Relaxed structures from a DFT study of the gas-phase silylation BCl3 + Si2H6 → BCl2SiH3 + SiH3Cl

They can include metastable forms and fragments. Learned potentials proposed many of the starting structures.

A free molecule (1 B, 2 Cl, 3 H and 1 Si atoms, singlet), relaxed in ωB97X-D3(BJ):
7
pbc="F F F"
Si 0.701 -0.397 0.414
H 0.555 -1.876 0.387
H 1.996 -0.006 -0.198
H 0.674 0.061 1.83
B -0.845 0.476 -0.542
Cl -0.632 1.945 -1.459
Cl -2.449 -0.203 -0.431
